Relaxed surfaces of Pt2SbTe3 (C2/m)

Miller indices refer to the conventional cell with roughly a = 14.1 Å, b = 8.1 Å, c = 5.2 Å, beta = 90.5°. A slab's termination, or an adsorbate's site, needn't be the most stable one. Unless it was free, the lattice is the bulk crystal's, which may come from another functional.

A (001) slab (8 Pt, 4 Sb and 12 Te atoms), relaxed in RPBE:
24
Lattice="8.1149 0 0 -4.0575 7.0232 0 0 0 22.5088" pbc="T T F"
Te 0 5.946 6.929
Te 2.024 2.405 7.103
Te 6.091 2.405 7.103
Sb 4.057 5.95 7.117
Pt 0 3.609 8.445
Pt 2.054 0.079 8.458
Pt 6.061 0.079 8.458
Pt 4.057 3.575 8.469
Sb 0 1.229 9.776
Te -2.04 4.781 9.788
Te 2.04 4.781 9.788
Te 4.057 1.214 9.962
Te 0 6.05 12.547
Te 2.018 2.483 12.721
Te 6.097 2.483 12.721
Sb 4.057 6.035 12.733
Pt 0 3.689 14.04
Pt 2.054 0.162 14.051
Pt 6.061 0.162 14.051
Pt 4.057 3.656 14.064
Sb 0 1.314 15.392
Te -2.034 4.859 15.406
Te 2.034 4.859 15.406
Te 4.057 1.318 15.579

A (001) slab with C added as an adsorbate (1 C, 8 Pt, 4 Sb and 12 Te atoms), relaxed in RPBE with the first 12 atoms held:
25
Lattice="-4.0575 7.0232 0 -4.0575 -7.0232 0 0 0 22.5088" pbc="T T F"
Te -4.057 -1.078 5.679
Te -6.091 2.405 5.853
Te -2.024 2.405 5.853
Sb -4.057 5.95 5.867
Pt -4.057 -3.415 7.195
Pt -6.061 0.079 7.208
Pt -2.054 0.079 7.208
Pt -4.057 3.575 7.219
Sb -4.057 -5.794 8.526
Te -6.097 -2.242 8.538
Te -2.018 -2.242 8.538
Te -4.057 1.214 8.712
Te -4.04 -1.065 11.401
Te -6.118 2.454 11.597
Te -2.115 2.455 11.582
Sb -4.02 6.139 11.698
Pt -4.124 -3.392 12.937
Pt -2.108 0.125 12.879
Pt -4.101 3.718 12.894
Pt -5.954 0.11 12.954
Te -6.13 -2.225 14.304
Te -2.079 -2.197 14.261
C -6.85 1.036 14.489
Sb -4.824 -5.434 14.7
Te -5.215 1.594 15.563

A (001) slab with C added as an adsorbate (1 C, 8 Pt, 4 Sb and 12 Te atoms), relaxed in RPBE with the first 12 atoms held:
25
Lattice="-4.0575 7.0232 0 -4.0575 -7.0232 0 0 0 22.5088" pbc="T T F"
Te -4.057 -1.078 5.679
Te -6.091 2.405 5.853
Te -2.024 2.405 5.853
Sb -4.057 5.95 5.867
Pt -4.057 -3.415 7.195
Pt -6.061 0.079 7.208
Pt -2.054 0.079 7.208
Pt -4.057 3.575 7.219
Sb -4.057 -5.794 8.526
Te -6.097 -2.242 8.538
Te -2.018 -2.242 8.538
Te -4.057 1.214 8.712
Te -4.145 -0.906 11.451
Te -1.984 2.407 11.488
Te -6.144 2.493 11.641
Sb -4.18 5.893 11.701
Pt -4.14 -3.288 12.92
Pt -6.227 0.118 12.866
Pt -2.118 0.154 12.879
Pt -4.004 3.508 12.981
Sb -4.116 -5.66 14.247
Te -6.155 -2.163 14.29
C -5.206 3.839 14.536
Te -2.657 -1.747 14.649
Te -5.195 2.203 15.737

A (001) slab (8 Pt, 4 Sb and 12 Te atoms), relaxed in RPBE with the first 12 atoms held:
24
Lattice="-4.0575 7.0232 0 -4.0575 -7.0232 0 0 0 22.5088" pbc="T T F"
Te -4.057 -1.078 5.679
Te -6.091 2.405 5.853
Te -2.024 2.405 5.853
Sb -4.057 5.95 5.867
Pt -4.057 -3.415 7.195
Pt -6.061 0.079 7.208
Pt -2.054 0.079 7.208
Pt -4.057 3.575 7.219
Sb -4.057 -5.794 8.526
Te -6.097 -2.242 8.538
Te -2.018 -2.242 8.538
Te -4.057 1.214 8.712
Te -4.016 -0.956 11.304
Te -6.052 2.495 11.48
Te -1.972 2.497 11.477
Sb -4.012 6.055 11.482
Pt -4.012 -3.323 12.799
Pt -6.017 0.173 12.812
Pt -2.008 0.178 12.803
Pt -4.009 3.671 12.815
Sb -4.015 -5.702 14.155
Te -6.046 -2.155 14.164
Te -1.975 -2.149 14.159
Te -4.013 1.335 14.336

A (001) slab with CH3 added as an adsorbate (1 C, 3 H, 8 Pt, 4 Sb and 12 Te atoms), relaxed in RPBE with the first 12 atoms held:
28
Lattice="-4.0575 7.0232 0 -4.0575 -7.0232 0 0 0 22.5088" pbc="T T F"
Te -4.057 -1.078 5.679
Te -6.091 2.405 5.853
Te -2.024 2.405 5.853
Sb -4.057 5.95 5.867
Pt -4.057 -3.415 7.195
Pt -6.061 0.079 7.208
Pt -2.054 0.079 7.208
Pt -4.057 3.575 7.219
Sb -4.057 -5.794 8.526
Te -6.097 -2.242 8.538
Te -2.018 -2.242 8.538
Te -4.057 1.214 8.712
Te -4.06 -1.073 11.371
Te -6.076 2.406 11.435
Te -2.044 2.406 11.435
Sb -4.06 5.941 11.44
Pt -4.06 -3.407 12.814
Pt -6.055 0.075 12.821
Pt -2.065 0.075 12.821
Pt -4.06 3.583 12.802
Sb -4.06 -5.789 14.016
Te -6.107 -2.249 14.169
Te -2.014 -2.25 14.168
Te -4.06 1.255 14.347
C -4.07 -5.836 16.22
H -4.118 -6.88 16.549
H -3.148 -5.362 16.574
H -4.95 -5.283 16.568

A (001) slab with CH3 added as an adsorbate (1 C, 3 H, 8 Pt, 4 Sb and 12 Te atoms), relaxed in RPBE with the first 12 atoms held:
28
Lattice="-4.0575 7.0232 0 -4.0575 -7.0232 0 0 0 22.5088" pbc="T T F"
Te -4.057 -1.078 5.679
Te -6.091 2.405 5.853
Te -2.024 2.405 5.853
Sb -4.057 5.95 5.867
Pt -4.057 -3.415 7.195
Pt -6.061 0.079 7.208
Pt -2.054 0.079 7.208
Pt -4.057 3.575 7.219
Sb -4.057 -5.794 8.526
Te -6.097 -2.242 8.538
Te -2.018 -2.242 8.538
Te -4.057 1.214 8.712
Te -4.057 -1.014 11.316
Sb -4.057 5.975 11.45
Te -6.117 2.43 11.471
Te -1.998 2.43 11.471
Pt -4.057 -3.386 12.812
Pt -6.118 0.092 12.819
Pt -1.997 0.092 12.819
Pt -4.057 3.625 12.828
Sb -4.057 -5.757 14.183
Te -6.1 -2.218 14.172
Te -2.015 -2.218 14.172
Te -4.057 1.259 14.239
C -4.057 1.419 16.452
H -4.057 2.481 16.711
H -4.961 0.921 16.818
H -3.154 0.921 16.818
